Relaxed point defects in Na2KBN2 (I4/mmm)

Each is one defect in a periodic cell, named by the atoms that it adds and removes. Nearby atoms may have rearranged, and its site needn't be the most stable one. Unless it was free, the lattice is the bulk crystal's, which may come from another functional.

One N vacancy (B9K9N17Na18, charge -1), loosely relaxed in r2SCAN:
53
Lattice="0 0 -10.2744 -6.3088 -6.3088 -5.1372 -6.3088 6.3088 -5.1372" pbc="T T T"
Na -10.452 0.016 -17.804
N -10.392 -2.195 -16.721
N -10.402 2.201 -16.712
K -8.35 0.007 -15.495
B -10.46 -2.15 -15.379
B -6.302 -2.091 -15.384
B -10.468 2.145 -15.371
B -6.298 2.099 -15.396
K -8.407 -4.199 -15.341
K -8.501 4.103 -15.127
N -6.313 -2.085 -14.038
N -6.312 2.116 -14.049
Na -10.368 0.003 -12.974
Na -4.175 -2.101 -12.853
Na -6.319 0.011 -12.852
Na -8.415 -2.1 -12.834
Na -8.4 2.084 -12.795
Na -4.193 2.1 -12.842
Na -6.269 -4.162 -12.673
Na -6.253 4.203 -12.705
N -12.469 0.086 -12.113
N -8.484 -4.119 -11.619
N -8.397 -0.005 -11.583
N -4.283 0.01 -11.61
B -8.458 -4.157 -10.273
K -6.291 -2.054 -10.324
K -10.568 -2.03 -10.293
B -4.213 0.003 -10.267
K -10.623 1.98 -10.347
K -6.287 2.083 -10.265
B -8.452 4.164 -10.317
B -8.385 0 -10.237
N -4.178 -4.17 -8.891
N -8.363 -0.003 -8.892
N -4.192 -0.003 -8.92
N -4.204 4.177 -8.899
Na -6.313 -4.095 -7.799
Na -8.406 -2.125 -7.728
Na -4.222 -2.096 -7.669
Na -6.282 -0.002 -7.698
Na -8.408 2.136 -7.729
Na -4.21 2.106 -7.701
Na -6.338 4.14 -7.719
Na -2.069 0.031 -7.626
N -2.157 -2.157 -6.526
N -6.306 -2.087 -6.455
N -6.291 2.058 -6.466
K -4.199 0.008 -5.138
K -0.013 -0.005 -4.844
N -2.112 -2.103 -3.835
N -2.126 2.099 -3.793
Na -2.184 -0.015 -2.572
B -0.382 -0.206 -0.696

One B vacancy (B8K9N18Na18, charge -3), relaxed in r2SCAN:
53
Lattice="0 0 -10.2744 -6.3088 -6.3088 -5.1372 -6.3088 6.3088 -5.1372" pbc="T T T"
Na -10.535 0 -17.87
N -10.442 -2.171 -16.752
N -10.443 2.172 -16.752
K -8.416 -0.001 -15.418
N -6.31 -2.055 -14.067
N -6.311 2.054 -14.066
N -6.308 -6.308 -13.725
Na -10.538 -0.001 -12.971
Na -8.431 -2.124 -12.845
Na -4.184 -2.124 -12.842
Na -6.31 -0.001 -12.849
Na -8.431 2.123 -12.845
Na -4.186 2.123 -12.841
Na -6.307 -4.225 -12.732
Na -6.307 4.226 -12.73
N -8.479 -4.134 -11.614
N -8.364 0.001 -11.623
N -4.257 0 -11.619
N -8.48 4.135 -11.616
B -4.102 -4.101 -10.275
K -6.309 -2.107 -10.277
K -10.976 -1.64 -10.285
K -1.641 -1.64 -10.26
B -8.377 0 -10.277
B -4.24 -0.001 -10.273
K -10.976 1.639 -10.29
K -1.642 1.64 -10.266
K -6.308 2.107 -10.275
B -4.102 4.101 -10.275
N -4.139 -4.135 -8.936
N -8.36 -0.001 -8.932
N -4.254 -0.001 -8.928
N -4.139 4.133 -8.936
Na -6.311 -4.225 -7.82
Na -6.311 4.223 -7.819
Na -8.432 -2.124 -7.71
Na -4.187 -2.123 -7.707
Na -6.308 -0.001 -7.7
Na -8.433 2.123 -7.71
Na -4.187 2.122 -7.706
Na -2.078 0.001 -7.58
N -6.307 -2.055 -6.483
N -6.308 2.055 -6.483
B -2.207 -2.208 -5.14
B -6.308 -2.071 -5.138
K -4.202 0 -5.133
K 0 0 -5.137
B -6.309 2.07 -5.138
B -2.207 2.207 -5.138
N -2.174 -2.173 -3.799
N -2.175 2.17 -3.798
Na -2.083 -0.001 -2.681
N -0.001 -0.001 -1.69

One B vacancy (B8K9N18Na18, charge -1), loosely relaxed in r2SCAN:
53
Lattice="0 0 -10.2744 -6.3088 -6.3088 -5.1372 -6.3088 6.3088 -5.1372" pbc="T T T"
Na -10.523 0.01 -18.054
N -10.542 -2.058 -16.763
N -10.539 2.068 -16.758
B -10.515 -2.093 -15.415
K -8.413 0.001 -15.442
B -10.513 2.093 -15.41
N -6.307 -2.079 -14.069
N -10.531 2.074 -14.061
N -6.314 2.086 -14.074
Na -6.307 -4.235 -12.935
Na -4.188 -2.117 -12.857
Na -6.319 0.003 -12.853
Na -6.308 4.243 -12.94
Na -8.418 -2.128 -12.838
Na -10.511 -0.008 -12.795
Na -8.416 2.124 -12.824
Na -4.203 2.124 -12.84
N -8.365 -4.249 -11.619
N -8.394 -0.002 -11.621
N -4.264 0.005 -11.625
N -8.359 4.254 -11.617
K -6.3 -2.125 -10.285
B -8.389 0.005 -10.274
B -4.235 0.005 -10.28
K -10.769 1.843 -10.304
K -1.9 1.894 -10.275
K -6.306 2.135 -10.252
K -1.914 -1.906 -10.245
N -0.043 0.003 -9.418
N -8.377 0.007 -8.929
N -4.221 -0.001 -8.934
N -8.369 4.246 -8.923
N -4.227 4.227 -8.93
Na -2.067 0.005 -7.809
Na -8.426 -2.118 -7.723
Na -4.183 -2.115 -7.695
Na -6.294 -0.011 -7.713
Na -8.418 2.124 -7.715
Na -4.185 2.11 -7.705
Na -6.322 -4.248 -7.631
Na -6.306 4.253 -7.586
N -6.305 -2.088 -6.486
N -6.301 2.062 -6.491
B -6.302 -2.084 -5.14
B -2.087 -2.088 -5.133
K -4.171 0.007 -5.118
K -0.003 -0.003 -5.139
B -6.306 2.08 -5.145
B -2.093 2.092 -5.136
K -4.446 4.446 -5.142
N -2.086 2.073 -3.788
Na -2.078 -0.009 -2.447
N -0.069 -0.027 -0.842

One interstitial B atom (B10K9N18Na18, charge +3), loosely relaxed in r2SCAN:
55
Lattice="0 0 -10.2744 -6.3088 -6.3088 -5.1372 -6.3088 6.3088 -5.1372" pbc="T T T"
Na -10.591 -0.063 -18.031
K -8.416 -0.433 -15.732
B -10.226 2.1 -15.569
B -6.528 2.101 -15.569
N -9.647 2.098 -14.288
B -8.311 2.099 -14.275
N -6.97 2.101 -14.227
N -10.509 -2.097 -14.136
N -6.334 -2.098 -14.149
Na -6.414 -4.206 -12.902
Na -8.418 -2.126 -12.88
Na -4.28 -2.044 -12.894
Na -10.42 -0.082 -12.826
Na -6.402 -0.096 -12.815
Na -6.403 4.3 -12.814
Na -4.098 2.1 -12.737
Na -8.403 2.104 -11.848
N -12.546 0.029 -11.704
N -4.285 0.021 -11.691
N -4.285 4.185 -11.69
N -4.368 -4.207 -11.636
N -8.41 -0.132 -11.498
K -2.107 -1.674 -10.588
B -12.57 0.026 -10.356
K -10.458 -2.065 -10.342
K -6.384 -2.092 -10.35
B -4.272 0.018 -10.344
B -4.272 4.186 -10.342
B -8.418 -0.02 -10.152
K -2.13 2.102 -10.197
K -6.189 2.102 -9.951
N -4.201 -0.013 -9
N -0.026 -0.009 -9.013
N -8.431 0.052 -8.811
N -8.43 4.15 -8.811
Na -8.43 -2.132 -7.824
Na -6.258 -0.074 -7.77
Na -6.258 4.273 -7.767
Na -4.111 -2.024 -7.686
Na -2.109 0.019 -7.744
Na -8.434 2.103 -7.695
Na -4.119 2.1 -7.741
Na -6.502 -4.208 -7.587
N -6.239 -2.136 -6.565
N -6.196 2.101 -6.536
N -2.106 2.102 -6.531
N -2.102 -1.974 -6.361
B -6.262 -2.133 -5.218
K -4.149 -0.04 -5.202
K -0.076 -0.014 -5.21
B -2.124 2.102 -5.19
B -2.109 -2.087 -5.014
K -4.339 -4.208 -4.85
N -2.139 2.1 -3.842
Na -2.122 0.025 -2.684

N in place of one B atom (B8K9N19Na18, charge +2), loosely relaxed in r2SCAN:
54
Lattice="0 0 -10.2744 -6.3088 -6.3088 -5.1372 -6.3088 6.3088 -5.1372" pbc="T T T"
N -12.606 0.003 -19.365
Na -10.379 -0.002 -17.881
N -10.529 -2.087 -16.759
K -8.519 -4.095 -15.413
K -8.344 -0.001 -15.412
K -8.517 4.094 -15.415
N -6.309 -2.134 -14.067
N -6.312 2.13 -14.067
Na -10.385 -0.003 -12.959
Na -6.31 -0.001 -12.851
Na -8.409 -2.104 -12.838
Na -4.21 -2.103 -12.834
Na -8.411 2.1 -12.836
Na -4.207 2.102 -12.837
Na -6.309 -4.086 -12.748
Na -6.306 4.083 -12.75
N -8.39 -4.223 -11.622
N -4.22 -4.22 -11.622
N -8.442 0 -11.622
N -4.176 -0.002 -11.621
N -8.392 4.222 -11.623
B -8.374 -4.242 -10.276
B -4.24 -4.239 -10.276
K -6.31 -2.035 -10.276
B -8.449 0 -10.276
B -4.167 -0.003 -10.275
K -6.307 2.033 -10.276
B -8.377 4.239 -10.277
B -4.241 4.24 -10.275
K -6.308 6.307 -10.274
N -4.225 -4.222 -8.929
N -8.439 0 -8.931
N -4.175 -0.004 -8.929
N -4.225 4.22 -8.929
Na -6.309 -4.088 -7.802
Na -6.308 4.083 -7.803
Na -8.41 -2.103 -7.718
Na -4.207 -2.104 -7.715
Na -6.308 -0.001 -7.697
Na -8.408 2.099 -7.715
Na -4.206 2.101 -7.717
Na -2.229 0 -7.597
N -6.305 -2.133 -6.485
N -6.307 2.132 -6.484
K -4.098 -4.097 -5.137
B -6.306 -2.142 -5.139
K -4.273 0 -5.139
B -6.31 2.139 -5.138
K -4.099 4.095 -5.136
N -2.09 -2.089 -3.793
N -2.086 2.085 -3.792
Na -2.235 -0.001 -2.67
N -0.01 -0.004 -1.192
N 0 0 -0.004

B in place of one N atom (B10K9N17Na18, charge -2), loosely relaxed in r2SCAN:
54
Lattice="0 0 -10.2744 -6.3088 -6.3088 -5.1372 -6.3088 6.3088 -5.1372" pbc="T T T"
Na -10.534 0.002 -17.981
N -10.476 2.141 -16.688
K -8.373 -4.242 -15.558
K -8.372 4.242 -15.559
B -6.307 -2.053 -15.369
K -8.411 -0.003 -15.373
B -6.309 2.052 -15.372
B -10.456 2.157 -15.345
K -12.606 0.001 -15.24
N -10.449 -2.163 -13.998
N -6.306 -1.977 -14.029
N -6.309 1.971 -14.033
N -10.445 2.164 -14.002
Na -10.432 0.002 -12.862
Na -6.309 -4.214 -12.85
Na -8.374 -2.138 -12.811
Na -4.238 -2.135 -12.812
Na -6.307 0.001 -12.766
Na -8.373 2.134 -12.807
Na -4.242 2.132 -12.806
Na -6.31 4.207 -12.846
N -12.613 -0.001 -12.192
N -8.376 -0.001 -11.575
N -4.225 -0.002 -11.582
N -4.168 4.166 -11.546
B -12.612 -0.003 -10.823
K -10.539 -2.074 -10.396
K -10.535 2.078 -10.387
K -6.312 -2.102 -10.236
B -8.362 0 -10.229
B -4.254 -0.002 -10.236
K -6.312 2.097 -10.238
B -4.151 4.152 -10.204
B -0.015 -0.007 -9.248
N -8.294 0.001 -8.889
N -4.341 -0.001 -8.897
N -8.466 4.151 -8.853
Na -6.296 -4.129 -7.744
Na -8.446 -2.073 -7.688
Na -4.173 -2.067 -7.684
Na -2.088 -0.001 -7.696
Na -8.445 2.072 -7.683
Na -4.168 2.065 -7.684
Na -6.295 4.137 -7.739
Na -6.312 -0.003 -7.64
N -6.306 -2.075 -6.441
N -2.146 -2.143 -6.399
N -6.306 2.077 -6.445
N -2.144 2.139 -6.401
B -2.15 -2.148 -5.058
K -4.212 -0.003 -5.1
B -2.152 2.146 -5.06
N -2.161 2.157 -3.717
Na -2.163 0.001 -2.593
